Relaxed structures from a DFT study of the intrinsic stacking fault on (111) in a random fcc Cu0.917Si0.083 alloy

They can include metastable forms and reference structures, such as a clean host or a free molecule. Learned potentials proposed many of the starting structures, and made any amorphous part.

The alloy (Cu66Si6), relaxed in r2SCAN:
72
Lattice="7.6004 -4.3881 0 0 8.7761 0 -1.2667 0.7313 12.4195" pbc="T T T"
Cu 1.247 -0.717 1.01
Cu 3.798 -0.724 1.047
Cu 2.527 1.444 1.027
Cu 3.802 3.616 1.036
Cu 2.522 5.827 1.04
Cu 5.062 -2.921 1.073
Cu 6.341 -0.712 1.063
Cu -0.028 1.475 1.08
Si 5.091 1.469 1.058
Cu 1.268 3.645 1.055
Cu 6.325 3.653 1.055
Cu -0.005 5.854 1.058
Cu 2.5 -0.011 3.1
Cu 5.041 -0.024 3.127
Cu 1.261 2.194 3.124
Cu 3.797 2.173 3.09
Cu 6.325 2.179 3.116
Cu 0.027 4.383 3.132
Cu 2.548 4.395 3.126
Cu 5.06 4.391 3.127
Cu 1.27 6.587 3.109
Si 3.754 6.565 3.054
Cu -0.014 8.78 3.128
Cu 6.293 -2.189 3.177
Cu 6.362 -3.653 5.226
Cu 2.567 -1.454 5.161
Si 5.089 -1.414 5.233
Cu 1.287 0.728 5.181
Cu 6.332 0.714 5.199
Cu 3.807 0.754 5.193
Cu 0.008 2.916 5.21
Cu 2.571 2.948 5.159
Cu 5.08 2.932 5.181
Cu 1.273 5.116 5.208
Cu 3.842 5.178 5.18
Cu 0.012 7.284 5.166
Cu 3.804 -0.724 7.237
Si 0.088 1.411 7.239
Cu 1.29 3.639 7.247
Cu 3.823 3.672 7.241
Cu 5.115 -2.921 7.281
Cu 6.368 -0.766 7.299
Cu 2.55 1.467 7.264
Cu 5.081 1.479 7.271
Cu 6.361 3.649 7.251
Cu 0.006 5.835 7.265
Cu 2.535 5.842 7.268
Cu 1.286 8.031 7.253
Cu 3.789 -2.183 9.32
Cu -0.018 0.036 9.317
Cu 5.053 0.014 9.33
Cu 1.225 2.191 9.324
Cu 3.806 2.209 9.315
Cu 6.326 2.206 9.329
Cu -0.012 4.393 9.346
Cu 2.525 4.382 9.321
Cu 5.048 4.397 9.342
Cu 1.26 6.572 9.317
Si 6.252 -2.146 9.388
Cu 2.529 0.007 9.361
Cu 6.319 -3.649 11.385
Cu 5.05 -1.454 11.422
Si 1.259 0.69 11.404
Cu 3.796 0.735 11.42
Cu 6.346 0.743 11.405
Cu -0.009 2.905 11.399
Cu 2.518 2.894 11.386
Cu 5.049 2.924 11.413
Cu 1.263 5.113 11.395
Cu 3.772 5.131 11.408
Cu -0.005 7.324 11.377
Cu 2.523 7.317 11.401

The alloy (Cu66Si6), relaxed in r2SCAN:
72
Lattice="7.6004 -4.3881 0 0 8.7761 0 0 -1.4627 12.4167" pbc="T T T"
Cu 2.527 -1.456 1.037
Cu 5.084 -1.457 1.049
Cu 1.252 0.72 1.044
Cu 3.797 0.73 1.043
Cu 2.507 2.932 1.035
Cu 5.046 2.9 1.031
Cu 7.587 2.9 1.049
Cu 1.252 5.126 1.049
Cu 3.788 5.121 1.044
Cu 6.323 -3.68 1.069
Cu 7.585 -1.473 1.054
Si 6.333 0.721 1.057
Si 5.022 4.357 3.044
Cu 3.79 -2.195 3.095
Cu 2.524 0 3.122
Cu 5.064 -0.006 3.102
Cu 7.589 -0.011 3.113
Cu 1.268 2.19 3.114
Cu 3.784 2.206 3.13
Cu 6.316 2.176 3.093
Cu 2.531 4.389 3.118
Cu 1.27 6.591 3.131
Cu 7.568 -4.399 3.158
Cu 6.313 -2.243 3.155
Si 6.355 -3.612 5.223
Cu 2.559 -1.464 5.184
Cu 7.599 -1.474 5.201
Cu 5.077 -1.433 5.198
Cu 1.267 0.724 5.203
Cu 6.346 0.741 5.188
Cu 3.831 0.754 5.171
Cu 2.531 2.921 5.206
Cu 5.11 2.974 5.162
Cu 1.28 5.094 5.175
Cu 3.843 5.126 5.151
Cu 0.024 7.314 5.209
Cu 5.076 -2.914 7.235
Si 1.359 -0.781 7.218
Cu 2.551 1.452 7.243
Cu 5.091 1.483 7.244
Cu 0.029 5.847 7.249
Cu 2.559 5.84 7.247
Cu 3.823 -0.722 7.27
Cu 6.351 -0.711 7.277
Cu 0.034 1.433 7.297
Cu 1.269 3.64 7.265
Cu 3.804 3.649 7.252
Cu 6.381 3.66 7.267
Cu 6.322 -2.184 9.334
Cu 2.481 0.003 9.306
Cu 5.077 0.021 9.316
Cu 3.789 2.191 9.314
Cu 6.324 2.209 9.345
Cu 0 4.406 9.337
Cu 2.529 4.38 9.303
Cu 5.051 4.393 9.314
Cu 1.253 6.621 9.313
Si 7.518 -4.347 9.365
Cu 3.796 -2.183 9.36
Cu 1.249 2.206 9.363
Cu 6.324 -3.686 11.4
Si 2.558 -1.47 11.432
Cu 5.075 -1.456 11.409
Cu 7.591 -1.441 11.431
Cu 1.254 0.715 11.384
Cu 3.763 0.716 11.36
Cu 6.326 0.73 11.408
Cu 2.525 2.933 11.392
Cu 5.039 2.908 11.403
Cu 1.291 5.149 11.368
Cu 3.804 5.118 11.392
Cu 0.004 7.31 11.391

The alloy (Cu66Si6), relaxed in r2SCAN:
72
Lattice="7.6004 -4.3881 0 0 8.7761 0 1.2667 0.7313 12.4079" pbc="T T T"
Cu 7.615 -1.443 1.04
Cu 1.261 0.735 1.032
Cu 3.8 0.721 1.034
Cu 5.055 2.897 1.028
Cu 7.57 2.909 1.043
Cu 1.26 5.129 1.049
Cu 2.514 7.324 1.03
Cu 5.088 -1.471 1.088
Si 6.333 0.726 1.061
Cu 2.527 2.942 1.053
Cu 3.8 5.124 1.064
Cu 6.334 5.124 1.065
Cu 7.598 -2.909 3.127
Cu 3.783 -0.757 3.124
Cu 6.336 -0.735 3.124
Cu 2.545 1.449 3.096
Cu 5.07 1.451 3.094
Cu 7.595 1.475 3.103
Cu 1.273 3.642 3.149
Cu 3.804 3.649 3.117
Cu 6.325 3.685 3.121
Cu 2.53 5.846 3.109
Si 5.039 5.829 3.113
Cu 1.258 8.05 3.109
Cu 5.071 -1.474 5.168
Si 7.605 -1.429 5.181
Cu 1.27 0.746 5.188
Cu 3.815 0.722 5.169
Cu 6.341 0.726 5.183
Cu 2.538 2.917 5.203
Cu 5.093 2.911 5.181
Cu 7.604 2.925 5.183
Cu 1.265 5.107 5.201
Cu 3.815 5.119 5.171
Cu 6.35 5.141 5.189
Cu 2.519 7.3 5.188
Cu 6.337 -0.735 7.226
Si 2.615 1.411 7.196
Cu 3.819 3.648 7.239
Cu 1.282 8.043 7.246
Cu 7.641 -2.921 7.259
Cu 3.816 -0.745 7.26
Cu 5.081 1.455 7.269
Cu 7.61 1.475 7.263
Cu 1.288 3.621 7.274
Cu 6.35 3.665 7.257
Cu 2.541 5.834 7.257
Cu 5.066 5.836 7.261
Cu 6.318 -2.189 9.314
Cu 2.514 0.045 9.296
Cu 7.588 0.015 9.321
Cu 3.747 2.194 9.296
Cu 6.335 2.208 9.311
Cu 2.512 4.397 9.344
Cu 5.051 4.384 9.321
Cu 7.585 4.407 9.343
Cu 1.266 6.601 9.316
Cu 3.798 6.57 9.31
Cu 5.062 0.005 9.358
Si 1.182 2.242 9.354
Cu 5.079 -1.463 11.402
Cu 7.599 -1.478 11.391
Cu 1.274 0.731 11.386
Si 3.828 0.723 11.413
Cu 6.348 0.729 11.413
Cu 2.527 2.918 11.375
Cu 5.03 2.911 11.358
Cu 7.594 2.922 11.387
Cu 3.796 5.128 11.399
Cu 6.312 5.106 11.41
Cu 1.264 5.153 11.413
Cu 2.559 7.348 11.354

The alloy (Cu66Si6), relaxed in r2SCAN:
72
Lattice="7.6004 -4.3881 0 0 8.7761 0 -1.2667 0.7313 12.4369" pbc="T T T"
Cu 1.246 0.733 1.037
Cu 3.789 0.72 1.031
Si 6.321 0.719 1.044
Cu 0.002 2.938 1.032
Cu 2.526 2.935 1.034
Cu 5.056 2.884 1.01
Cu 1.258 5.125 1.032
Cu 3.78 5.116 1.015
Cu 6.327 5.114 1.04
Cu -0.033 7.285 1.033
Cu 2.506 7.324 1.014
Cu 5.076 -1.467 1.053
Si 4.996 5.818 3.02
Cu 6.307 -0.75 3.116
Cu 3.768 -0.748 3.105
Cu 5.062 1.441 3.098
Cu -0.054 1.469 3.144
Cu 2.518 1.458 3.1
Cu 1.283 3.646 3.106
Cu 3.802 3.65 3.092
Cu 6.321 3.663 3.102
Cu -0.012 5.838 3.089
Cu 2.524 5.853 3.103
Cu 1.239 8.053 3.104
Cu 5.081 4.425 5.137
Cu 3.84 -2.195 5.161
Si 6.341 -2.142 5.191
Cu 0.011 0.02 5.217
Cu 2.551 -0.006 5.166
Cu 5.084 0.009 5.204
Cu 1.258 2.189 5.191
Cu 3.811 2.2 5.169
Cu 6.341 2.206 5.165
Cu -0.003 4.395 5.164
Cu 2.532 4.383 5.181
Cu 1.273 6.585 5.171
Cu 5.14 -2.918 7.233
Cu 3.838 3.672 7.243
Cu 2.562 5.849 7.237
Cu 6.373 -0.767 7.273
Cu 3.793 -0.717 7.258
Si 0.107 1.413 7.28
Cu 2.558 1.47 7.257
Cu 5.088 1.466 7.257
Cu 6.36 3.642 7.252
Cu 1.3 3.655 7.257
Cu 0.012 5.834 7.251
Cu 1.285 8.033 7.268
Cu 3.797 -2.189 9.31
Cu -0.012 0.032 9.324
Cu 5.062 0.011 9.334
Cu 1.229 2.198 9.324
Cu 3.814 2.213 9.308
Cu 6.339 2.202 9.333
Cu -0.017 4.391 9.349
Cu 2.535 4.387 9.325
Cu 5.067 4.41 9.338
Cu 1.275 6.563 9.303
Si 6.252 -2.151 9.361
Cu 2.53 0.012 9.373
Cu 6.34 -3.659 11.404
Cu 2.545 -1.464 11.399
Cu 5.061 -1.481 11.397
Si 1.292 0.721 11.43
Cu 3.814 0.735 11.42
Cu 6.33 0.76 11.432
Cu -0.012 2.916 11.398
Cu 2.5 2.908 11.367
Cu 5.062 2.926 11.391
Cu 1.255 5.122 11.391
Cu 3.778 5.101 11.413
Cu 0.029 7.341 11.365

The alloy (Cu66Si6), relaxed in r2SCAN:
72
Lattice="7.6004 -4.3881 0 0 8.7761 0 0 -1.4627 12.4184" pbc="T T T"
Cu 2.502 -1.445 1.013
Cu 1.248 0.734 1.036
Cu 3.784 0.723 1.025
Si 6.327 0.716 1.041
Cu 0.006 2.934 1.038
Cu 2.525 2.936 1.036
Cu 5.048 2.884 1.017
Cu 1.251 5.125 1.034
Cu 3.777 5.117 1.021
Cu 6.322 -3.665 1.055
Cu 5.081 -1.472 1.064
Cu 7.56 2.893 1.061
Si 5.012 -2.947 3.045
Cu 7.558 -2.924 3.147
Cu 6.312 -0.761 3.129
Cu 1.243 -0.724 3.106
Cu 3.765 -0.732 3.097
Cu 5.071 1.446 3.089
Cu 7.588 1.443 3.107
Cu 2.527 1.465 3.097
Cu 1.293 3.656 3.105
Cu 3.812 3.668 3.103
Cu 6.32 3.664 3.12
Cu 2.524 5.86 3.096
Cu 3.841 -2.184 5.137
Cu 3.834 2.22 5.145
Si 6.356 -2.149 5.234
Cu 0.033 0.017 5.225
Cu 2.555 0.008 5.17
Cu 5.082 0.025 5.186
Cu 1.28 2.201 5.166
Cu 6.356 2.216 5.179
Cu 0.003 4.387 5.173
Cu 2.54 4.392 5.189
Cu 5.109 4.447 5.171
Cu 1.275 6.573 5.159
Cu 2.564 -1.463 7.217
Cu 5.087 -1.466 7.236
Si 1.354 0.743 7.208
Cu 3.826 0.739 7.245
Cu 0.025 2.935 7.245
Cu 2.542 2.918 7.238
Cu 5.076 2.936 7.221
Cu 1.275 5.133 7.244
Cu 6.379 -3.644 7.278
Cu 6.356 0.766 7.258
Cu 3.797 5.121 7.256
Cu 0.04 7.356 7.285
Cu 3.792 -2.182 9.337
Cu 6.319 -2.197 9.342
Cu 2.493 -0.008 9.28
Cu 5.084 0.001 9.304
Cu 1.243 2.152 9.296
Cu 3.811 2.195 9.323
Cu 6.339 2.204 9.336
Cu 0.002 4.381 9.323
Cu 2.527 4.364 9.308
Cu 5.051 4.388 9.314
Cu 1.266 6.585 9.338
Si 7.524 -4.401 9.365
Cu 3.761 0.707 11.347
Cu 6.325 -3.69 11.386
Si 2.556 -1.476 11.389
Cu 5.072 -1.471 11.42
Cu 7.597 -1.454 11.405
Cu 1.252 0.707 11.367
Cu 6.323 0.715 11.392
Cu 2.515 2.914 11.379
Cu 5.041 2.902 11.406
Cu 7.599 2.903 11.415
Cu 1.282 5.131 11.376
Cu 3.801 5.119 11.391

The alloy (Cu66Si6), relaxed in r2SCAN:
72
Lattice="7.6004 -4.3881 0 0 8.7761 0 1.2667 0.7313 12.4146" pbc="T T T"
Cu 7.604 -1.448 1.049
Cu 1.24 0.732 1.036
Cu 3.77 0.724 1.009
Si 6.314 0.716 1.043
Cu 5.05 2.897 1.018
Cu 7.562 2.902 1.048
Cu 1.247 5.127 1.035
Cu 3.78 5.12 1.022
Cu 2.494 7.331 1.002
Cu 5.08 -1.46 1.056
Cu 2.526 2.946 1.062
Cu 6.326 5.117 1.055
Si 5.018 5.828 3.034
Cu 7.557 -2.922 3.146
Cu 6.308 -0.759 3.131
Cu 3.762 -0.739 3.086
Cu 5.052 1.445 3.072
Cu 7.578 1.44 3.101
Cu 2.518 1.463 3.099
Cu 1.287 3.657 3.125
Cu 3.811 3.671 3.113
Cu 6.317 3.658 3.114
Cu 2.525 5.856 3.083
Cu 1.238 8.048 3.103
Cu 3.832 2.219 5.144
Cu 1.277 6.553 5.141
Cu 3.835 6.584 5.132
Si 6.358 -2.15 5.229
Cu 2.55 -0.004 5.16
Cu 5.069 0.024 5.18
Cu 7.597 -0.018 5.196
Cu 1.272 2.184 5.188
Cu 6.343 2.199 5.165
Cu 2.542 4.386 5.195
Cu 5.114 4.442 5.176
Cu 7.627 4.393 5.206
Cu 5.084 -1.464 7.214
Si 1.364 0.678 7.217
Cu 3.82 0.738 7.239
Cu 2.558 2.909 7.232
Cu 5.094 2.936 7.229
Cu 7.629 2.91 7.219
Cu 1.281 5.104 7.243
Cu 3.813 5.115 7.244
Cu 2.56 7.296 7.224
Cu 7.652 -1.501 7.287
Cu 6.347 0.746 7.263
Cu 6.403 5.12 7.281
Cu 3.821 -0.728 9.313
Cu 6.353 -0.737 9.299
Cu 2.508 1.461 9.313
Cu 5.061 1.466 9.323
Cu 7.608 1.469 9.313
Cu 1.271 3.668 9.346
Cu 3.795 3.669 9.286
Cu 6.327 3.657 9.33
Cu 2.532 5.855 9.306
Cu 5.073 5.856 9.313
Cu 1.239 8.065 9.275
Si 7.566 -2.902 9.38
Cu 7.595 -1.471 11.383
Cu 5.052 -1.441 11.397
Cu 1.256 0.725 11.378
Si 3.784 0.738 11.364
Cu 6.322 0.732 11.389
Cu 2.544 2.924 11.404
Cu 5.033 2.927 11.369
Cu 7.592 2.906 11.397
Cu 1.256 5.128 11.406
Cu 3.785 5.125 11.378
Cu 6.322 5.119 11.393
Cu 2.533 7.335 11.35

The alloy (Cu66Si6), relaxed in r2SCAN:
72
Lattice="7.6002 -4.388 0 0 8.7759 0 -1.2667 0.7313 12.4357" pbc="T T T"
Cu 3.819 -0.722 1.032
Cu 0.016 1.46 1.04
Cu 2.549 1.457 1.027
Cu 5.098 1.467 1.006
Cu 6.358 3.648 1.045
Cu 2.549 5.846 1.046
Cu 5.084 -2.917 1.053
Cu 6.331 -0.723 1.055
Cu 1.282 3.645 1.073
Cu 3.814 3.664 1.05
Si 0.063 5.817 1.139
Cu 1.278 8.017 1.052
Cu 3.827 -2.192 3.098
Cu 6.356 -2.201 3.123
Cu -0.001 0.007 3.129
Cu 2.54 -0.004 3.114
Cu 5.059 -0.003 3.135
Si 1.282 2.158 3.071
Cu 3.793 2.186 3.109
Cu 6.321 2.19 3.087
Cu 0.009 4.376 3.138
Cu 5.068 4.384 3.122
Cu 1.275 6.567 3.136
Cu 2.538 4.37 3.155
Cu 5.069 -1.476 5.185
Cu 1.253 0.734 5.15
Cu 3.816 0.716 5.209
Cu 6.344 0.731 5.206
Cu -0.003 2.934 5.16
Cu 2.531 2.919 5.185
Cu 5.079 2.919 5.173
Si 1.256 5.15 5.225
Cu 3.783 5.104 5.203
Cu 6.312 5.107 5.212
Cu -0.001 7.307 5.192
Cu 2.532 7.287 5.163
Cu 3.789 -0.749 7.239
Si 2.467 1.442 7.159
Cu 1.233 3.672 7.226
Cu 1.266 -0.706 7.263
Cu 6.305 -0.742 7.269
Cu -0.007 1.468 7.256
Cu 5.035 1.457 7.289
Cu 3.783 3.617 7.287
Cu 6.334 3.654 7.259
Cu 2.514 5.849 7.262
Cu 5.048 5.836 7.269
Cu -0.022 5.863 7.286
Cu 3.795 -2.186 9.331
Cu 6.336 -2.196 9.323
Cu 2.547 0.031 9.295
Cu 5.077 -0.011 9.346
Cu 1.289 2.203 9.297
Si 3.773 2.193 9.312
Cu -0.009 4.398 9.339
Cu 2.516 4.409 9.326
Cu 5.039 4.376 9.345
Cu 1.253 6.597 9.342
Cu -0.007 8.771 9.336
Cu 6.285 2.192 9.38
Cu 6.33 -3.64 11.391
Cu 2.537 -1.444 11.396
Cu 5.078 -1.44 11.407
Cu 1.257 0.73 11.406
Cu 3.806 0.769 11.357
Cu 0.012 2.934 11.391
Cu 2.559 2.934 11.374
Cu 1.285 5.119 11.405
Cu 3.812 5.144 11.422
Cu -0.022 7.308 11.429
Cu 6.348 0.759 11.474
Si 5.089 2.98 11.451

The alloy (Cu66Si6), relaxed in r2SCAN:
72
Lattice="7.6002 -4.388 0 0 8.7759 0 0 -1.4627 12.4184" pbc="T T T"
Cu 2.542 -1.478 1.048
Cu 5.092 -1.46 1.024
Cu 6.341 0.738 1.043
Cu 0.021 2.93 1.048
Cu 2.54 2.934 1.021
Cu 5.065 2.922 1.042
Cu 3.809 5.126 1.048
Cu 6.348 -3.635 1.06
Cu 1.278 0.722 1.057
Cu 3.788 0.724 1.068
Si 1.307 5.093 1.082
Cu 0.007 7.295 1.059
Cu 3.822 -2.192 3.127
Cu 6.343 -2.195 3.138
Cu 0.016 -0.014 3.123
Si 2.533 -0.04 3.086
Cu 5.054 -0.011 3.121
Cu 7.588 0.004 3.096
Cu 1.28 2.173 3.126
Cu 3.789 2.179 3.132
Cu 6.309 2.191 3.138
Cu 2.536 4.369 3.113
Cu 5.091 4.381 3.105
Cu 1.268 6.563 3.105
Cu 2.513 -1.462 5.147
Cu 6.328 -3.674 5.194
Cu 5.083 -1.477 5.217
Cu 1.253 0.744 5.155
Cu 3.787 0.725 5.175
Cu 6.342 0.722 5.186
Cu 0.011 2.928 5.206
Cu 5.042 2.905 5.212
Cu 7.575 2.908 5.198
Si 2.52 2.96 5.197
Cu 1.27 5.118 5.191
Cu 3.794 5.091 5.165
Cu 5.048 -2.942 7.242
Si 3.733 -0.754 7.156
Cu 1.253 -0.72 7.244
Cu 2.499 1.481 7.209
Cu 7.568 -2.935 7.269
Cu 6.299 -0.736 7.293
Cu 5.045 1.414 7.291
Cu 6.314 3.638 7.266
Cu 1.25 3.673 7.272
Cu 3.78 3.655 7.255
Cu 0.002 5.853 7.258
Cu 2.533 5.881 7.262
Cu 6.344 -2.205 9.341
Cu 3.825 -2.15 9.302
Cu 0.004 -0.012 9.326
Cu 2.567 0.013 9.276
Si 5.063 0.011 9.338
Cu 1.265 2.198 9.327
Cu 3.779 2.221 9.324
Cu 6.309 2.175 9.344
Cu 2.527 4.411 9.33
Cu 5.064 4.395 9.319
Cu 1.268 6.587 9.333
Cu 7.567 0.002 9.367
Cu 6.353 -3.645 11.388
Cu 2.537 -1.461 11.396
Cu 5.097 -1.416 11.381
Cu 1.286 0.709 11.37
Cu 3.827 0.742 11.367
Cu 0.035 2.935 11.437
Cu 2.542 2.943 11.403
Cu 5.074 2.954 11.408
Cu 1.275 5.117 11.415
Cu 3.828 5.152 11.372
Cu 0.002 7.31 11.4
Si 6.363 0.791 11.47

The alloy (Cu66Si6), relaxed in r2SCAN:
72
Lattice="7.6002 -4.388 0 0 8.7759 0 1.2667 0.7313 12.4193" pbc="T T T"
Cu 5.074 -1.457 1.019
Cu 7.607 -1.443 1.023
Cu 6.35 0.741 1.035
Cu 2.557 2.917 1.047
Cu 5.097 2.938 1.025
Cu 3.807 5.122 1.05
Cu 2.535 7.272 1.032
Cu 1.283 0.738 1.058
Cu 3.8 0.728 1.057
Cu 7.634 2.924 1.058
Si 1.304 5.096 1.084
Cu 6.346 5.146 1.067
Cu 7.613 -2.921 3.122
Cu 3.798 -0.725 3.082
Cu 6.316 -0.732 3.113
Si 2.534 1.46 3.105
Cu 5.066 1.473 3.111
Cu 7.607 1.456 3.107
Cu 1.256 3.64 3.091
Cu 3.825 3.644 3.133
Cu 6.358 3.648 3.107
Cu 2.536 5.836 3.136
Cu 5.067 5.845 3.119
Cu 1.291 8.068 3.132
Cu 3.777 0.719 5.141
Cu 2.511 2.925 5.142
Cu 5.044 -1.498 5.168
Cu 7.571 -1.469 5.192
Cu 1.261 0.731 5.191
Cu 6.328 0.723 5.187
Cu 5.077 2.928 5.208
Cu 7.611 2.915 5.179
Cu 1.26 5.101 5.201
Si 3.781 5.109 5.179
Cu 6.317 5.098 5.199
Cu 2.534 7.282 5.202
Cu 6.309 -0.747 7.241
Si 5.012 1.431 7.154
Cu 3.765 3.667 7.214
Cu 5.04 5.837 7.24
Cu 7.585 -2.943 7.263
Cu 3.795 -0.709 7.266
Cu 2.532 1.469 7.25
Cu 7.562 1.453 7.283
Cu 1.234 3.638 7.264
Cu 6.321 3.614 7.298
Cu 2.509 5.85 7.265
Cu 1.269 8.05 7.252
Cu 6.327 -2.191 9.306
Cu 2.532 0.008 9.338
Cu 5.086 0.043 9.303
Cu 7.609 -0.014 9.331
Cu 1.27 2.182 9.324
Cu 3.836 2.206 9.281
Si 6.335 2.201 9.33
Cu 2.529 4.391 9.326
Cu 5.045 4.415 9.324
Cu 1.231 6.586 9.349
Cu 3.79 6.597 9.321
Cu 7.577 4.374 9.351
Cu 7.617 -1.452 11.386
Cu 5.09 -1.433 11.358
Cu 1.266 0.733 11.412
Cu 3.801 0.73 11.411
Cu 6.363 0.778 11.378
Cu 2.554 2.906 11.368
Cu 5.092 2.938 11.367
Cu 1.294 5.13 11.417
Cu 3.804 5.131 11.414
Cu 6.335 5.156 11.411
Cu 2.532 7.307 11.399
Si 7.628 2.986 11.461

The alloy (Cu66Si6), relaxed in r2SCAN:
72
Lattice="7.6002 -4.388 0 0 8.7759 0 -1.2667 0.7313 12.427" pbc="T T T"
Cu 5.071 -1.459 1.019
Cu 1.278 0.729 1.036
Cu 3.791 0.713 1.04
Cu 6.334 0.736 1.033
Cu 0.011 2.945 1.028
Cu 2.553 2.91 1.047
Cu 5.09 2.934 1.025
Cu 2.53 7.266 1.022
Cu 6.351 -3.63 1.058
Si 1.3 5.091 1.084
Cu 3.809 5.113 1.052
Cu 0.023 7.308 1.056
Cu 5.083 -2.925 3.101
Cu 1.27 -0.715 3.116
Cu 3.801 -0.739 3.094
Cu 6.321 -0.741 3.103
Si 2.547 1.426 3.091
Cu 0.017 1.465 3.108
Cu 5.049 1.458 3.108
Cu 1.283 3.645 3.116
Cu 3.803 3.633 3.143
Cu 6.33 3.654 3.106
Cu 2.524 5.838 3.118
Cu -0.02 5.853 3.09
Cu 6.333 -2.196 5.18
Cu 2.528 0.008 5.152
Cu 5.095 -0.01 5.183
Cu 1.271 2.202 5.156
Cu 3.782 2.196 5.201
Cu 6.315 2.189 5.184
Cu 0.01 4.398 5.159
Cu 5.036 4.387 5.19
Si 2.531 4.451 5.187
Cu 1.25 6.589 5.181
Cu 3.794 6.584 5.161
Cu -0.041 8.762 5.182
Cu 3.789 -0.747 7.221
Si 2.475 1.399 7.17
Cu 1.249 3.661 7.206
Cu 2.519 5.839 7.247
Cu 5.071 -2.927 7.268
Cu 6.328 -0.734 7.259
Cu 0.001 1.465 7.25
Cu 5.023 1.461 7.283
Cu 3.762 3.632 7.264
Cu 6.325 3.655 7.26
Cu -0.036 5.86 7.275
Cu 1.262 8.039 7.254
Cu 3.798 -2.191 9.314
Cu 6.34 -2.204 9.334
Cu 0.001 0.003 9.329
Cu 2.556 0.034 9.293
Cu 5.077 -0.014 9.324
Cu 1.304 2.205 9.276
Si 3.794 2.206 9.309
Cu 0 4.39 9.331
Cu 2.515 4.408 9.323
Cu 5.039 4.37 9.342
Cu 1.257 6.589 9.331
Cu 6.292 2.191 9.368
Cu 5.086 -1.452 11.39
Cu 2.559 -1.431 11.363
Cu 1.269 0.725 11.398
Cu 6.364 0.738 11.431
Cu 3.835 0.773 11.369
Cu 0.027 2.902 11.369
Cu 2.565 2.935 11.371
Cu 1.275 5.126 11.42
Cu 6.33 5.111 11.403
Cu 3.804 5.151 11.414
Cu -0.002 7.304 11.398
Si 5.097 2.978 11.456

The alloy (Cu66Si6), relaxed in r2SCAN:
72
Lattice="7.6002 -4.388 0 0 8.7759 0 0 -1.4627 12.4249" pbc="T T T"
Cu 6.351 -3.634 1.05
Cu 2.534 -1.504 1.035
Cu 5.077 -1.457 1.026
Cu 1.273 0.724 1.041
Cu 3.792 0.715 1.043
Cu 6.345 0.733 1.041
Cu 0.01 2.945 1.03
Cu 2.555 2.908 1.033
Cu 5.097 2.927 1.01
Cu 3.816 5.11 1.04
Si 1.319 5.085 1.062
Cu 0.028 7.304 1.051
Cu 5.083 -2.919 3.088
Cu 1.268 -0.715 3.128
Cu 3.797 -0.736 3.105
Cu 6.315 -0.733 3.128
Si 2.535 1.427 3.067
Cu 0.011 1.471 3.113
Cu 5.053 1.46 3.105
Cu 7.589 1.463 3.081
Cu 3.802 3.637 3.114
Cu 1.277 3.652 3.11
Cu 6.331 3.655 3.102
Cu 2.529 5.832 3.113
Cu 1.257 2.214 5.146
Cu 7.571 -4.394 5.194
Cu 3.793 -2.206 5.153
Cu 6.321 -2.193 5.183
Cu 2.521 0.02 5.158
Cu 5.071 0.003 5.213
Cu 3.783 2.209 5.152
Cu 6.341 2.192 5.163
Cu 0 4.395 5.178
Si 2.516 4.428 5.216
Cu 5.044 4.386 5.16
Cu 1.263 6.583 5.172
Cu 6.316 -3.659 7.24
Cu 7.583 -1.466 7.246
Cu 2.521 -1.431 7.23
Cu 1.248 0.742 7.245
Si 3.736 0.77 7.166
Cu 2.518 2.94 7.221
Cu 5.064 2.919 7.234
Cu 3.785 5.13 7.241
Cu 5.037 -1.446 7.259
Cu 6.297 0.728 7.29
Cu 7.583 2.918 7.257
Cu 1.248 5.126 7.256
Cu 7.597 -4.396 9.325
Cu 3.805 -2.203 9.338
Cu 6.323 -2.21 9.311
Cu 2.559 0.005 9.29
Si 5.061 -0.046 9.309
Cu 1.251 2.202 9.332
Cu 3.79 2.171 9.262
Cu 2.53 4.382 9.326
Cu 5.061 4.37 9.312
Cu 1.284 6.587 9.314
Cu 7.574 0.002 9.358
Cu 6.326 2.169 9.359
Cu 3.842 0.737 11.348
Cu 6.348 -3.649 11.389
Cu 2.537 -1.468 11.406
Cu 5.103 -1.429 11.388
Cu 1.287 0.709 11.374
Si 6.369 0.779 11.441
Cu 0.025 2.937 11.423
Cu 2.548 2.918 11.397
Cu 5.072 2.945 11.394
Cu 1.278 5.108 11.4
Cu 3.828 5.132 11.387
Cu 0.006 7.304 11.404
